Relaxed structures from a DFT study of cleavage through a sheet of interstitial N in the (0001) plane of Co (P63/mmc); 4.78 N per nm² or 1 per 4 primitive cells of the plane, neutral cell, cut between atomic planes 1.98 Å apart

They can include metastable forms, forms that only their symmetry keeps from distorting, and reference structures, such as a clean host or a free molecule. Many lattices were held, and may come from another functional. Learned potentials proposed many of the starting structures, and made any amorphous part.

A slab (32 Co and 1 N atoms, net moment 49.7 μB), relaxed in PBEsol with the first 8 atoms held:
33
Lattice="4.9146 0 0 2.4573 4.2562 0 0 0 26.4" pbc="T T F"
Co 1.228 0.709 12.203
Co 3.686 0.709 12.203
Co 2.457 2.837 12.203
Co 4.914 2.837 12.203
Co 2.457 1.418 14.188
Co 4.914 1.418 14.188
Co 3.686 3.547 14.188
Co 6.143 3.547 14.188
Co 2.457 1.418 6.291
Co 4.914 1.418 6.291
Co 3.686 3.547 6.291
Co 6.143 3.546 6.291
Co 1.228 0.709 8.221
Co 3.686 0.709 8.218
Co 2.457 2.837 8.221
Co 4.915 2.837 8.221
Co 2.457 1.419 10.231
Co 4.915 1.419 10.231
Co 3.686 3.547 10.232
Co 6.143 3.546 10.231
Co 1.228 0.706 16.172
Co 3.686 0.709 16.185
Co 2.46 2.839 16.172
Co 4.912 2.839 16.172
Co 3.686 3.547 18.128
Co 2.452 1.421 18.16
Co 4.919 1.421 18.16
Co 6.143 3.541 18.16
Co 3.686 0.709 20.051
Co 1.228 0.683 20.168
Co 2.479 2.85 20.168
Co 4.892 2.85 20.168
N 1.228 2.128 21.164

A slab (32 Co and 1 N atoms, net moment 49.5 μB), relaxed in PBEsol with the first 8 atoms held:
33
Lattice="4.9146 0 0 2.4573 4.2562 0 0 0 26.4" pbc="T T F"
Co 1.228 0.71 12.203
Co 3.686 0.71 12.203
Co 2.457 2.838 12.203
Co 4.914 2.838 12.203
Co 2.457 1.419 14.188
Co 4.914 1.419 14.188
Co 3.686 3.548 14.188
Co 6.143 3.548 14.188
Co 2.452 1.418 6.296
Co 4.908 1.416 6.295
Co 3.683 3.546 6.296
Co 6.139 3.544 6.296
Co 1.224 0.709 8.225
Co 3.681 0.707 8.225
Co 2.454 2.837 8.223
Co 4.911 2.835 8.225
Co 2.455 1.418 10.235
Co 4.912 1.418 10.24
Co 3.686 3.548 10.235
Co 6.141 3.547 10.235
Co 1.232 0.71 16.164
Co 3.685 0.71 16.164
Co 2.459 2.839 16.166
Co 4.916 2.842 16.164
Co 4.917 1.421 18.122
Co 2.46 1.425 18.167
Co 3.686 3.547 18.166
Co 6.149 3.547 18.167
Co 1.265 0.693 20.13
Co 3.656 0.693 20.13
Co 2.461 2.84 20.064
Co 4.918 2.879 20.13
N 4.918 1.422 21.093

A periodic cell of the crystal with a sheet of the guest (Co32N, net moment 48.9 μB), relaxed in PBEsol with its height free:
{"group": "P-3m1", "cell": {"a": 4.915, "c": 16.067}, "sites": [["Co", "2d", "1/3", "2/3", 0.186], ["Co", "2d", "1/3", "2/3", 0.433], ["Co", "2d", "1/3", "2/3", 0.6922], ["Co", "2d", "1/3", "2/3", 0.9384], ["Co", "6i", 0.1666, 0.3333, 0.0615], ["Co", "6i", 0.1668, 0.3336, 0.8147], ["Co", "6i", 0.1672, 0.3345, 0.3088], ["Co", "6i", 0.1731, 0.3462, 0.5669], ["N", "1b", 0, 0, 0.5]]}
